Relaxed structures: Pmc21 AlGaN2(010) [wurtzite (10-10)] on Pnma CaH2(001)

4 cells of AlGaN2(010) on 3 of CaH2(001), with [10-1] along [100]; the film is strained by +1.9% and −4.0% in the plane and +0.9% along its normal. The learned potential PET-MAD placed the film on the substrate, for up to three pairs of terminations. DFT then relaxed up to 6 Å on each side of the interface, with the rest of the substrate held and the rest of the film rigid, and the same atoms of each slab alone.

The interface (32 Al, 36 Ca, 32 Ga, 72 H and 64 N atoms), relaxed in r2SCAN+rVV10:
236
Lattice="0 5.8846 0 -10.6285 0 0 0 0 56" pbc="T T F"
H -7.974 3.159 7.592
H -4.431 3.159 7.592
H -0.889 3.159 7.592
H -9.746 0.756 8.051
H -6.203 0.756 8.051
H -2.66 0.756 8.051
Ca -9.742 4.405 8.079
Ca -6.199 4.405 8.079
Ca -2.656 4.405 8.079
H -7.971 5.096 9.211
H -4.429 5.096 9.211
H -0.886 5.096 9.211
Ca -7.973 1.442 9.32
Ca -4.43 1.442 9.32
Ca -0.887 1.442 9.32
H -9.745 3.072 9.918
H -6.203 3.072 9.918
H -2.66 3.072 9.918
H -9.742 0.136 10.83
H -6.199 0.136 10.83
H -2.656 0.136 10.83
Ca -7.972 4.358 11.286
Ca -4.429 4.358 11.286
Ca -0.886 4.358 11.286
H -7.971 2.085 11.527
H -4.428 2.085 11.527
H -0.886 2.085 11.527
H -9.743 3.787 12.482
H -6.2 3.787 12.482
H -2.657 3.787 12.482
Ca -9.743 1.533 12.754
Ca -6.2 1.533 12.754
Ca -2.657 1.533 12.754
H -7.971 5.726 13.183
H -4.428 5.726 13.183
H -0.886 5.726 13.183
H -7.971 2.784 14.187
H -4.428 2.784 14.187
H -0.886 2.784 14.187
Ca -9.743 4.475 14.617
Ca -6.2 4.475 14.617
Ca -2.657 4.475 14.617
H -9.743 0.845 14.889
H -6.2 0.845 14.889
H -2.657 0.845 14.889
H -7.971 5.04 15.863
H -4.428 5.04 15.863
H -0.886 5.04 15.863
Ca -7.971 1.41 16.135
Ca -4.428 1.41 16.135
Ca -0.886 1.41 16.135
H -9.743 3.101 16.565
H -6.2 3.101 16.565
H -2.657 3.101 16.565
H -9.743 0.158 17.569
H -6.2 0.158 17.569
H -2.657 0.158 17.569
Ca -7.971 4.352 17.998
Ca -4.428 4.352 17.998
Ca -0.886 4.352 17.998
H -7.971 2.097 18.27
H -4.428 2.097 18.27
H -0.886 2.097 18.27
H -9.743 3.787 19.245
H -6.2 3.787 19.245
H -2.657 3.787 19.245
Ca -9.743 1.533 19.517
Ca -6.2 1.533 19.517
Ca -2.657 1.533 19.517
H -7.971 5.726 19.946
H -4.428 5.726 19.946
H -0.886 5.726 19.946
H -7.971 2.784 20.951
H -4.428 2.784 20.951
H -0.886 2.784 20.951
Ca -9.743 4.475 21.38
Ca -6.2 4.475 21.38
Ca -2.657 4.475 21.38
H -6.216 0.812 21.624
H -9.758 0.825 21.676
H -2.687 0.807 21.695
H -7.929 5.1 22.679
H -1 5.019 22.769
Ca -7.974 1.505 22.91
Ca -4.52 1.466 22.868
H -4.335 5.025 22.876
Ca -0.881 1.455 22.967
H -2.721 2.874 23.041
H -6.247 3.043 23.076
H -9.681 2.966 23.32
H -6.201 0.661 24.291
H -10.012 0.834 24.605
Ca -3.211 4.149 24.708
Ca -7.057 4.544 24.654
H -7.647 2.421 25.024
H -3.975 1.79 25.064
H -1.985 0.101 25.155
H -5.231 3.763 25.425
H -1.192 3.279 25.5
H -8.965 4.556 25.575
Ca -9.564 2.586 25.852
Ca -5.964 1.848 26.305
Ca -0.139 5.353 26.32
Ca -2.675 1.431 26.729
H -6.186 5.351 26.831
H -8.768 0.641 26.899
H -3.355 3.549 26.915
H -0.511 1.663 27.08
N -7.317 2.578 28.321
N -10.053 4.046 28.33
N -4.641 1.19 28.352
Ga -3.043 4.011 28.445
Ga -5.723 5.438 28.396
N -2.012 5.621 28.397
Ga -8.362 0.97 28.458
Ga -0.363 2.417 28.58
Al -8.37 3.847 29.185
Al -5.716 2.422 29.28
N -2.118 2.551 29.337
N -4.749 4.073 29.341
Al -0.415 5.304 29.333
Al -3.104 0.902 29.392
N -10.035 1.026 29.441
N -7.401 5.477 29.361
N -8.723 3.282 31.025
Al -7.059 0.188 31.115
N -3.418 0.327 31.121
N -6.063 1.811 31.053
Al -1.756 3.128 31.136
Al -4.418 4.607 31.13
N -0.762 4.728 31.088
Al -9.694 1.663 31.16
N -8.68 0.386 32.046
N -0.723 1.859 32.03
Ga -7.072 3.135 32.027
N -3.388 3.332 32.024
Ga -9.703 4.594 32.034
N -6.04 4.806 32.032
Ga -1.737 0.182 32.059
Ga -4.423 1.668 32.058
Ga -8.389 0.926 33.872
N -4.706 1.129 33.889
Ga -0.418 2.397 33.872
N -7.363 2.6 33.889
Ga -3.075 3.868 33.872
N -10.021 4.072 33.889
Ga -5.732 5.34 33.872
N -2.049 5.543 33.889
Al -3.074 0.923 34.797
N -10.057 1.065 34.847
Al -5.731 2.394 34.797
N -2.086 2.536 34.847
Al -8.388 3.865 34.797
N -4.743 4.007 34.847
Al -0.417 5.336 34.797
N -7.4 5.478 34.847
Al -7.061 0.187 36.6
N -3.413 0.328 36.55
Al -9.718 1.658 36.6
N -6.07 1.8 36.55
Al -1.746 3.129 36.6
N -8.727 3.271 36.55
Al -4.403 4.6 36.6
N -0.756 4.742 36.55
Ga -1.746 0.19 37.526
N -8.693 0.393 37.508
Ga -4.403 1.661 37.526
N -0.722 1.865 37.508
Ga -7.06 3.132 37.526
N -3.379 3.336 37.508
Ga -9.717 4.603 37.526
N -6.036 4.807 37.508
Ga -8.389 0.926 39.354
N -4.706 1.129 39.372
Ga -0.418 2.397 39.354
N -7.363 2.6 39.372
Ga -3.075 3.868 39.354
N -10.021 4.072 39.372
Ga -5.732 5.34 39.354
N -2.049 5.543 39.372
Al -3.074 0.923 40.28
N -10.057 1.065 40.329
Al -5.731 2.394 40.28
N -2.086 2.536 40.329
Al -8.388 3.865 40.28
N -4.743 4.007 40.329
Al -0.417 5.336 40.28
N -7.4 5.478 40.329
N -3.413 0.328 42.032
N -6.07 1.8 42.032
N -8.727 3.271 42.032
N -0.756 4.742 42.032
Al -7.061 0.187 42.083
Al -9.718 1.658 42.083
Al -1.746 3.129 42.083
Al -4.403 4.6 42.083
Ga -1.746 0.19 43.008
N -8.693 0.393 42.99
Ga -4.403 1.661 43.008
N -0.722 1.865 42.99
Ga -7.06 3.132 43.008
N -3.379 3.336 42.99
Ga -9.717 4.603 43.008
N -6.036 4.807 42.99
Ga -8.398 0.915 44.844
Ga -0.426 2.386 44.844
Ga -3.083 3.857 44.844
Ga -5.741 5.328 44.844
N -4.708 1.12 44.85
N -7.365 2.591 44.85
N -10.022 4.062 44.85
N -2.05 5.533 44.85
Al -3.064 0.937 45.712
Al -5.721 2.408 45.712
Al -8.378 3.879 45.712
Al -0.407 5.35 45.712
N -10.054 1.074 45.813
N -2.083 2.545 45.813
N -4.74 4.016 45.813
N -7.397 5.487 45.813
N -3.412 0.321 47.519
N -6.07 1.792 47.519
N -8.727 3.263 47.519
N -0.755 4.734 47.519
Al -7.063 0.182 47.642
Al -9.72 1.653 47.642
Al -1.749 3.125 47.642
Al -4.406 4.596 47.642
Ga -1.654 0.353 48.21
Ga -4.311 1.824 48.21
Ga -6.968 3.295 48.21
Ga -9.625 4.766 48.21
N -8.685 0.399 48.447
N -0.714 1.871 48.447
N -3.371 3.342 48.447
N -6.028 4.813 48.447

The strained slab of Pmc21 AlGaN2(010) [wurtzite (10-10)] alone (32 Al, 32 Ga and 64 N atoms), relaxed in r2SCAN+rVV10:
128
Lattice="0 5.8846 0 -10.6285 0 0 0 0 33.6" pbc="T T F"
N -4.719 1.1 6.79
N -7.376 2.571 6.79
N -10.033 4.042 6.79
N -2.062 5.513 6.79
Ga -8.314 1.052 7.015
Ga -0.343 2.523 7.015
Ga -3 3.994 7.015
Ga -5.657 5.465 7.015
Al -3.096 0.887 7.59
Al -5.753 2.359 7.59
Al -8.41 3.83 7.59
Al -0.439 5.301 7.59
N -10.069 1.027 7.716
N -2.098 2.498 7.716
N -4.755 3.969 7.716
N -7.412 5.44 7.716
N -3.424 0.315 9.43
N -6.081 1.786 9.43
N -8.738 3.257 9.43
N -0.766 4.728 9.43
Al -7.062 0.175 9.521
Al -9.719 1.646 9.521
Al -1.748 3.118 9.521
Al -4.405 4.589 9.521
Ga -1.766 0.159 10.393
N -8.703 0.362 10.391
Ga -4.423 1.63 10.393
N -0.731 1.833 10.391
Ga -7.08 3.101 10.393
N -3.388 3.305 10.391
Ga -9.738 4.572 10.393
N -6.045 4.776 10.391
Ga -8.4 0.903 12.232
N -4.717 1.107 12.25
Ga -0.429 2.374 12.232
N -7.374 2.578 12.25
Ga -3.086 3.845 12.232
N -10.031 4.049 12.25
Ga -5.743 5.317 12.232
N -2.06 5.52 12.25
Al -3.085 0.9 13.158
N -10.068 1.042 13.207
Al -5.742 2.371 13.158
N -2.096 2.513 13.207
Al -8.399 3.842 13.158
N -4.753 3.984 13.207
Al -0.428 5.313 13.158
N -7.41 5.455 13.207
N -3.424 0.305 14.91
N -6.081 1.777 14.91
N -8.738 3.248 14.91
N -0.767 4.719 14.91
Al -7.071 0.164 14.96
Al -9.728 1.635 14.96
Al -1.757 3.106 14.96
Al -4.414 4.577 14.96
Ga -1.757 0.167 15.886
N -8.704 0.37 15.868
Ga -4.414 1.638 15.886
N -0.732 1.842 15.868
Ga -7.071 3.109 15.886
N -3.389 3.313 15.868
Ga -9.728 4.58 15.886
N -6.046 4.784 15.868
Ga -8.4 0.903 17.714
N -4.717 1.107 17.732
Ga -0.429 2.374 17.714
N -7.374 2.578 17.732
Ga -3.086 3.845 17.714
N -10.031 4.049 17.732
Ga -5.743 5.317 17.714
N -2.06 5.52 17.732
Al -3.085 0.9 18.64
Al -5.742 2.371 18.64
Al -8.399 3.842 18.64
Al -0.428 5.313 18.64
N -10.068 1.042 18.69
N -2.096 2.513 18.69
N -4.753 3.984 18.69
N -7.41 5.455 18.69
Al -7.071 0.164 20.443
N -3.424 0.305 20.393
Al -9.728 1.635 20.443
N -6.081 1.777 20.393
Al -1.757 3.106 20.443
N -8.738 3.248 20.393
Al -4.414 4.577 20.443
N -0.767 4.719 20.393
Ga -1.757 0.167 21.369
N -8.704 0.37 21.351
Ga -4.414 1.638 21.369
N -0.732 1.842 21.351
Ga -7.071 3.109 21.369
N -3.389 3.313 21.351
Ga -9.728 4.58 21.369
N -6.046 4.784 21.351
Ga -8.408 0.892 23.204
N -4.718 1.097 23.211
Ga -0.437 2.363 23.204
N -7.375 2.568 23.211
Ga -3.094 3.834 23.204
N -10.033 4.039 23.211
Ga -5.751 5.305 23.204
N -2.061 5.51 23.211
Al -3.075 0.914 24.073
Al -5.732 2.385 24.073
Al -8.389 3.856 24.073
Al -0.417 5.327 24.073
N -10.065 1.051 24.173
N -2.093 2.522 24.173
N -4.75 3.993 24.173
N -7.407 5.464 24.173
N -3.423 0.298 25.879
N -6.08 1.769 25.879
N -8.737 3.24 25.879
N -0.766 4.712 25.879
Al -7.074 0.159 26.003
Al -9.731 1.631 26.003
Al -1.76 3.102 26.003
Al -4.417 4.573 26.003
Ga -1.665 0.33 26.57
Ga -4.322 1.801 26.57
Ga -6.979 3.273 26.57
Ga -9.636 4.744 26.57
N -8.696 0.376 26.808
N -0.725 1.848 26.808
N -3.382 3.319 26.808
N -6.039 4.79 26.808
